Computed properties of Mg4Ag5AuInHg (P2/m)

Mg4Ag5AuInHg was built from Mg2Ag3In (P-3m1; itself a constructed crystal) by making a 1 + 1 superlattice of In and Hg (10-10) planes ({211} on the underlying cubic axes), then replacing 16.7% of the Ag by Au in an ordered pattern.

The geometry is from r2SCAN (our DFT code, 500 eV cutoff) under symmetry constraints. Values from PBEsol (our DFT code), the machine-learned potential PET-MAD-S 1.6 and GAM (VASP) follow a separate relaxation.

Computing times, on virtual CPUs of a shared Intel Xeon server
Method | k-points | One run
r2SCAN (our DFT code) | 7×6×4 | 2.4 min on 2 CPUs
PBEsol (our DFT code) | 7×6×4 | 2.8 min on 1 CPU
GAM (VASP) | 7×6×4 | not given
r2SCAN+SOC (our DFT code) | 7×6×4 | 2.6 min on 4 CPUs
PET-MAD-S 1.6 | n/a | under 1 s on 1 CPU
One run is the wall time to compute the 12-atom cell from scratch, at fixed geometry with those k-points, plus any analysis of its bands, orbitals and charges, which differs between methods.

r2SCAN: This metal's shear constants change too much with the k-mesh or smearing to give. GAM is a nonseparable gradient functional of the Minnesota family, made for molecules, including those with transition metals. The density of states is a broadened average over interpolated bands, and can be 20% or more from the value at the Fermi level itself.

The crystal is monoclinic (P2/m). Its primitive cell in POSCAR format:
Mg4Ag5AuInHg
1.0
4.6544 0 0
0 5.8227 -0.0429
0 -0.0606 8.1397
Mg Au Ag Hg In
4 1 5 1 1
Direct
0.5 0.8332 0.1601
0 0.8309 0.674
0 0.1691 0.326
0.5 0.1668 0.8399
0 0 0
0.5 0 0.5
0.5 0.3319 0.1704
0 0.3203 0.6624
0 0.6797 0.3376
0.5 0.6681 0.8296
0 0.5 0
0.5 0.5 0.5

At 0 K, PBEsol finds no imaginary vibration at the zone centre, though PET-MAD-S 1.6 finds a vibration that is very soft or unstable.

Method | Formation energy (eV/atom) | Volume per atom (Å³) | Bulk modulus (GPa) | Density of states within 0.4 eV of E_F (states/eV per atom)
r2SCAN | −0.203 | 18.38 | 78 | 0.23
PBEsol | −0.243 | 17.96 | 83 | 0.24
PET-MAD-S 1.6 | −0.209 | 18.30 | 70 | n/a
GAM | −0.084 | 19.88 | n/a | 0.26

It has no band gap in r2SCAN.